Relaxed crystal structures

BN4S4F3 (P21/c), relaxed in r2SCAN+rVV10:
{"group": "P2_1/c", "cell": {"a": 6.891, "b": 10.122, "c": 12.155, "beta": 119.75}, "sites": [["B", "4e", 0.2027, 0.106, 0.1974], ["N", "4e", 0.2297, 0.5386, 0.6585], ["N", "4e", 0.3158, 0.062, 0.5769], ["N", "4e", 0.3125, 0.7146, 0.8393], ["N", "4e", 0.3624, 0.0539, 0.8122], ["S", "4e", 0.1429, 0.6754, 0.6962], ["S", "4e", 0.2117, 0.0422, 0.6664], ["S", "4e", 0.3774, 0.5667, 0.5868], ["S", "4e", 0.4568, 0.1692, 0.5507], ["F", "4e", 0.0652, 0.177, 0.0875], ["F", "4e", 0.1102, 0.095, 0.2754], ["F", "4e", 0.4124, 0.1657, 0.2594]]}

ErSF (P4/nmm), relaxed in r2SCAN+rVV10:
{"group": "P4/nmm", "origin": 2, "cell": {"a": 3.708, "c": 6.731}, "sites": [["Er", "2c", 0.25, 0.25, 0.2255], ["S", "2c", 0.25, 0.25, 0.6449], ["F", "2a", 0.75, 0.25, 0]]}

Na5PS4F2 (Amm2), relaxed in r2SCAN+rVV10:
{"group": "Amm2", "cell": {"a": 7.234, "b": 10.56, "c": 6.106}, "sites": [["Na", "2a", 0, 0, 0], ["Na", "8f", 0.2158, 0.2141, 0.3802], ["P", "2b", 0.5, 0, 0.8678], ["S", "4c", 0.2646, 0, 0.6782], ["S", "4e", 0.5, 0.1548, 0.0688], ["F", "4d", 0, 0.1963, 0.119]]}

(As3S4)(AsF6) (Pbcm), relaxed in r2SCAN+rVV10:
{"group": "Pbcm", "cell": {"a": 5.828, "b": 19.681, "c": 9.318}, "sites": [["As", "4d", 0.0164, 0.1615, 0.25], ["As", "4d", 0.4407, 0.9929, 0.25], ["As", "8e", 0.4934, 0.6754, 0.6159], ["S", "4d", 0.1801, 0.3618, 0.25], ["S", "4d", 0.1798, 0.4643, 0.25], ["S", "8e", 0.3476, 0.576, 0.5665], ["F", "4d", 0.2331, 0.6128, 0.25], ["F", "4d", 0.2675, 0.2111, 0.25], ["F", "8e", 0.0998, 0.7138, 0.1185], ["F", "8e", 0.1344, 0.1099, 0.1178]]}

PHSF2 (P21/c), relaxed in r2SCAN+rVV10:
{"group": "P2_1/c", "cell": {"a": 9.196, "b": 4.204, "c": 8.266, "beta": 98.95}, "sites": [["P", "4e", 0.2238, 0.0258, 0.4184], ["H", "4e", 0.262, 0.6996, 0.0415], ["S", "4e", 0.3732, 0.2514, 0.8321], ["F", "4e", 0.1109, 0.2367, 0.4921], ["F", "4e", 0.1128, 0.6624, 0.792]]}
